Relaxed surfaces of NiCo3Zr4 (Im-3m)

Miller indices refer to the conventional cell with roughly a = 6.4 Å. A slab's termination, or an adsorbate's site, needn't be the most stable one. Unless it was free, the lattice is the bulk crystal's, which may come from another functional.

A (110) slab (9 Co, 3 Ni and 12 Zr atoms, net moment 5.7 μB), relaxed in r2SCAN with the first 8 atoms held:
24
Lattice="5.5526 0 0 -1.8509 5.235 0 0 0 26.3342" pbc="T T F"
Zr 0.925 1.309 12.034
Co 3.702 1.309 12.034
Co 0 3.926 12.034
Zr 2.776 3.926 12.034
Ni 0 0 14.3
Zr 2.776 0 14.3
Zr -0.925 2.618 14.3
Co 1.851 2.618 14.3
Zr 0.919 1.3 7.424
Zr 2.783 3.935 7.424
Co 3.72 1.296 7.747
Co -0.018 3.939 7.747
Ni 1.851 2.618 9.591
Co 0 0 9.712
Zr 2.776 0 9.755
Zr -0.925 2.618 9.755
Zr 0.917 1.297 16.56
Zr 2.784 3.938 16.56
Co 3.692 1.316 16.651
Co 0.01 3.919 16.651
Ni 1.851 2.618 18.539
Co 0 0 18.597
Zr 2.776 0 18.876
Zr -0.925 2.618 18.876

A (211) slab (12 Co, 4 Ni and 16 Zr atoms, net moment 7.8 μB), relaxed in r2SCAN with the first 12 atoms held:
32
Lattice="5.5526 0 0 0 9.0673 0 0 0 25.47" pbc="T T F"
Co 0 2.267 11.426
Zr 2.776 2.267 11.426
Co 0 6.8 11.426
Zr 2.776 6.8 11.426
Zr 0.925 0 12.735
Ni 3.702 0 12.735
Zr 0.925 4.534 12.735
Co 3.702 4.534 12.735
Co 1.851 2.267 14.044
Zr 4.627 2.267 14.044
Co 1.851 6.8 14.044
Zr 4.627 6.8 14.044
Zr 2.935 0 7.638
Ni 0.247 0 7.947
Zr 0.976 2.341 8.801
Zr 0.976 6.726 8.801
Co 3.718 2.042 9.052
Co 3.718 7.025 9.052
Zr 4.419 4.534 9.929
Co 1.887 0 10.09
Zr 4.691 0 10.188
Ni 1.615 4.534 10.265
Co 0.123 0 15.239
Zr 2.673 4.534 15.301
Ni 5.472 4.534 15.439
Zr 2.888 0 15.52
Co 3.67 2.451 16.413
Co 3.67 6.616 16.413
Zr 0.863 2.204 16.691
Zr 0.863 6.864 16.691
Co 1.526 4.534 17.583
Zr 4.49 4.534 17.855

A (321) slab (18 Co, 6 Ni and 24 Zr atoms, net moment 13.4 μB), relaxed in r2SCAN with the first 16 atoms held:
48
Lattice="5.5526 0 0 -1.8509 13.8506 0 0 0 24.4246" pbc="T T F"
Zr 0.925 3.463 10.927
Co 3.702 3.463 10.927
Co 0 10.388 10.927
Zr 2.776 10.388 10.927
Co 1.851 0.989 11.784
Zr 4.627 0.989 11.784
Zr 0.925 7.915 11.784
Ni 3.702 7.915 11.784
Co 1.851 5.441 12.641
Zr 4.627 5.441 12.641
Zr 0.925 12.367 12.641
Co 3.702 12.367 12.641
Ni 0 2.968 13.497
Zr 2.776 2.968 13.497
Zr -0.925 9.893 13.497
Co 1.851 9.893 13.497
Zr 0.977 6.515 7.628
Zr 2.876 13.398 7.597
Co 3.978 6.268 7.809
Co 0.296 13.202 7.853
Zr 4.744 3.891 8.332
Zr 1.011 10.817 8.297
Ni 1.893 4.168 8.618
Co 3.718 11.063 8.614
Zr 2.675 1.535 9.081
Zr -1.027 8.472 9.06
Co -0.122 1.435 9.342
Co 1.729 8.372 9.342
Co 0.063 5.941 10.032
Ni 1.907 12.852 9.992
Zr 2.856 5.95 10.08
Zr -0.852 12.861 10.091
Zr 0.845 0.505 14.326
Zr 2.725 7.422 14.311
Co 3.639 0.47 14.376
Co -0.045 7.41 14.399
Ni 0.197 11.93 15.041
Co 3.828 5.012 15.085
Zr 1.022 4.904 15.338
Zr 2.933 11.828 15.36
Co 1.821 2.291 15.803
Co 3.683 9.195 15.813
Zr 4.53 2.544 16.11
Zr 0.835 9.482 16.092
Co 5.275 0.184 16.601
Ni 1.653 7.107 16.551
Zr 4.479 6.906 16.806
Zr 0.855 13.832 16.789

A (111) slab (18 Co, 6 Ni and 24 Zr atoms, net moment 13.2 μB), relaxed in r2SCAN with the first 20 atoms held:
48
Lattice="9.0673 0 0 4.5337 7.8525 0 0 0 26.1052" pbc="T T F"
Zr 0 0 11.202
Zr 4.534 0 11.202
Zr 2.267 3.926 11.202
Zr 6.8 3.926 11.202
Co 2.267 1.309 12.127
Co 6.8 1.309 12.127
Co 4.534 5.235 12.127
Ni 9.067 5.235 12.127
Zr 4.534 2.618 13.053
Zr 9.067 2.618 13.053
Zr 6.8 6.544 13.053
Zr 11.334 6.544 13.053
Ni 0 0 13.978
Co 4.534 0 13.978
Co 2.267 3.926 13.978
Co 6.8 3.926 13.978
Zr 2.267 1.309 14.903
Zr 6.8 1.309 14.903
Zr 4.534 5.235 14.903
Zr 9.067 5.235 14.903
Zr 9.004 2.646 7.679
Zr 6.794 6.475 7.679
Ni 0.17 0.098 8.675
Co 11.048 3.771 8.673
Co 6.977 4.028 8.701
Co 8.79 7.683 8.673
Zr 6.723 1.271 9.28
Zr 2.342 1.352 9.311
Zr 4.462 5.187 9.28
Zr 9.147 5.281 9.329
Co 9.007 2.575 10.258
Co 6.733 6.513 10.258
Ni 4.597 2.654 10.405
Co 11.385 6.573 10.38
Co 9.012 2.609 15.734
Co 6.766 6.5 15.734
Ni 4.666 2.694 15.89
Co 11.399 6.581 15.857
Zr 11.28 3.87 16.756
Zr 8.992 7.834 16.756
Zr 0.085 0.049 16.866
Zr 6.879 3.972 16.866
Co 2.512 1.45 17.34
Ni 9.262 5.348 17.354
Co 6.642 1.198 17.455
Co 4.358 5.153 17.455
Zr 11.395 6.579 18.433
Zr 4.54 2.621 18.48
